Relaxed structures from a DFT study of the Sc adatom on Sc/Si-terminated CrB-type ScSi(001)

They can include metastable forms and reference structures, such as a clean host or a free molecule. Learned potentials proposed many of the starting structures, and made any amorphous part.

The clean face (6 Sc and 6 Si atoms), relaxed in r2SCAN with the first 4 atoms held:
12
Lattice="3.9916 0 0 1.9958 4.9457 0 0 0 24" pbc="T T F"
Sc 3.992 1.375 6.5
Si 3.992 4.147 6.5
Si 1.996 0.798 8.332
Sc 1.996 3.571 8.332
Sc 3.992 1.38 10.214
Si 3.992 4.155 10.214
Si 1.996 0.796 12.046
Sc 1.996 3.564 12.046
Sc 3.992 1.358 13.93
Si 3.992 4.175 13.919
Sc 1.996 3.593 15.7
Si 1.996 0.619 15.835

A slab (30 Sc and 30 Si atoms), relaxed in r2SCAN with the first 20 atoms held:
60
Lattice="9.979 4.9457 0 0 9.8915 0 0 0 24" pbc="T T F"
Sc 0 1.375 6.5
Si 0 4.147 6.5
Si 3.992 4.147 6.5
Si 7.983 4.147 6.5
Sc 1.996 6.32 6.5
Sc 5.987 6.32 6.5
Si 1.996 9.093 6.5
Si 5.987 9.093 6.5
Sc 3.992 11.266 6.5
Sc 7.983 11.266 6.5
Sc 1.996 3.571 8.332
Sc 5.987 3.571 8.332
Si 0 5.744 8.332
Si 3.992 5.744 8.332
Si 7.983 5.744 8.332
Sc 0 8.517 8.332
Sc 3.992 8.517 8.332
Sc 7.983 8.517 8.332
Si 1.996 10.69 8.332
Si 5.987 10.69 8.332
Sc 0 1.38 10.214
Si 0 4.155 10.214
Si 3.992 4.155 10.214
Si 7.983 4.155 10.214
Sc 1.996 6.325 10.214
Sc 5.987 6.325 10.214
Si 1.996 9.101 10.214
Si 5.987 9.101 10.214
Sc 3.992 11.271 10.214
Sc 7.983 11.271 10.214
Sc 1.996 3.564 12.046
Sc 5.987 3.565 12.046
Si 0 5.742 12.046
Si 3.992 5.742 12.046
Si 7.983 5.742 12.046
Sc 0 8.51 12.046
Sc 3.992 8.51 12.046
Sc 7.983 8.51 12.046
Si 1.996 10.688 12.046
Si 5.987 10.688 12.046
Sc 0 1.358 13.93
Si 0 4.175 13.919
Si 3.992 4.175 13.919
Si 7.983 4.175 13.919
Sc 1.996 6.304 13.93
Sc 5.987 6.304 13.93
Si 1.996 9.121 13.919
Si 5.987 9.121 13.919
Sc 3.992 11.25 13.93
Sc 7.983 11.25 13.93
Sc 1.996 3.593 15.7
Sc 5.987 3.593 15.7
Sc 0 8.538 15.7
Sc 3.992 8.538 15.7
Sc 7.983 8.538 15.7
Si 0 5.564 15.835
Si 3.992 5.564 15.835
Si 7.983 5.564 15.835
Si 1.996 10.51 15.835
Si 5.987 10.51 15.835

A slab (31 Sc and 30 Si atoms), relaxed in r2SCAN with the first 20 atoms held:
61
Lattice="9.979 4.9457 0 0 9.8915 0 0 0 24" pbc="T T F"
Sc 0 1.375 6.5
Si 0 4.147 6.5
Si 3.992 4.147 6.5
Si 7.983 4.147 6.5
Sc 1.996 6.32 6.5
Sc 5.987 6.32 6.5
Si 1.996 9.093 6.5
Si 5.987 9.093 6.5
Sc 3.992 11.266 6.5
Sc 7.983 11.266 6.5
Sc 1.996 3.571 8.332
Sc 5.987 3.571 8.332
Si 0 5.744 8.332
Si 3.992 5.744 8.332
Si 7.983 5.744 8.332
Sc 0 8.517 8.332
Sc 3.992 8.517 8.332
Sc 7.983 8.517 8.332
Si 1.996 10.69 8.332
Si 5.987 10.69 8.332
Sc 0 1.378 10.224
Si 3.992 4.149 10.206
Si 0 4.152 10.214
Si 7.986 4.157 10.214
Sc 1.992 6.32 10.216
Sc 5.988 6.319 10.215
Si 1.993 9.102 10.214
Si 5.987 9.094 10.206
Sc 3.991 11.265 10.215
Sc 7.987 11.266 10.216
Sc 5.984 3.546 12.035
Sc 1.996 3.551 12.039
Si 3.988 5.726 12.035
Sc 3.995 8.492 12.035
Sc 7.984 8.497 12.039
Si 5.991 10.671 12.035
Si 0 5.723 12.056
Si 7.975 5.74 12.052
Sc 0 8.511 12.061
Si 2.003 10.686 12.051
Sc 0 1.338 13.939
Si 0 4.137 13.893
Si 3.995 4.136 13.898
Si 7.965 4.109 13.901
Sc 2.011 6.267 13.936
Sc 5.966 6.272 13.907
Si 2.014 9.055 13.901
Si 5.984 9.082 13.898
Sc 4.013 11.218 13.907
Sc 7.968 11.213 13.936
Sc 0 8.455 15.619
Sc 5.96 3.512 15.662
Sc 2.002 3.58 15.665
Sc 4.018 8.458 15.662
Sc 7.977 8.526 15.665
Si 4.023 5.519 15.826
Si 0 5.555 15.814
Si 5.956 10.465 15.826
Si 7.943 5.55 15.854
Si 2.035 10.495 15.854
Sc 0 1.506 17.143

A slab (31 Sc and 30 Si atoms), relaxed in r2SCAN with the first 20 atoms held:
61
Lattice="9.979 4.9457 0 0 9.8915 0 0 0 24" pbc="T T F"
Sc 0 1.375 6.5
Si 0 4.147 6.5
Si 3.992 4.147 6.5
Si 7.983 4.147 6.5
Sc 1.996 6.32 6.5
Sc 5.987 6.32 6.5
Si 1.996 9.093 6.5
Si 5.987 9.093 6.5
Sc 3.992 11.266 6.5
Sc 7.983 11.266 6.5
Sc 1.996 3.571 8.332
Sc 5.987 3.571 8.332
Si 0 5.744 8.332
Si 3.992 5.744 8.332
Si 7.983 5.744 8.332
Sc 0 8.517 8.332
Sc 3.992 8.517 8.332
Sc 7.983 8.517 8.332
Si 1.996 10.69 8.332
Si 5.987 10.69 8.332
Sc 0.004 1.377 10.214
Si 7.985 4.144 10.204
Si 0.005 4.153 10.215
Si 3.996 4.166 10.212
Sc 1.992 6.325 10.205
Sc 5.987 6.332 10.205
Si 1.996 9.082 10.206
Si 5.979 9.104 10.216
Sc 3.987 11.272 10.224
Sc 7.987 11.265 10.214
Sc 2.012 3.573 12.034
Sc 5.988 3.573 12.043
Si 7.969 5.734 12.025
Si 4.006 5.777 12.035
Sc 0.009 8.494 12.041
Si 5.996 10.694 12.034
Si 0.006 5.728 12.059
Sc 3.967 8.543 12.082
Sc 7.996 8.508 12.06
Si 1.981 10.664 12.053
Sc 9.925 6.307 13.802
Sc 3.986 11.288 13.84
Si 0.059 4.133 13.906
Si 4.029 4.243 13.873
Si 7.951 4.161 13.912
Sc 2.005 6.323 13.924
Sc 6.044 6.337 13.928
Si 5.984 9.133 13.941
Sc 7.977 11.24 13.904
Si 1.925 9.224 14.068
Sc 9.864 13.174 15.579
Sc 8.028 8.47 15.677
Sc 4.015 8.598 15.733
Sc 5.912 3.576 15.75
Sc 2.207 3.718 15.787
Si 0 5.473 15.827
Si 4.09 5.691 15.781
Si 8.26 5.529 15.887
Si 6.06 10.59 15.874
Sc 1.406 0.745 16.417
Si 3.909 11.396 16.576
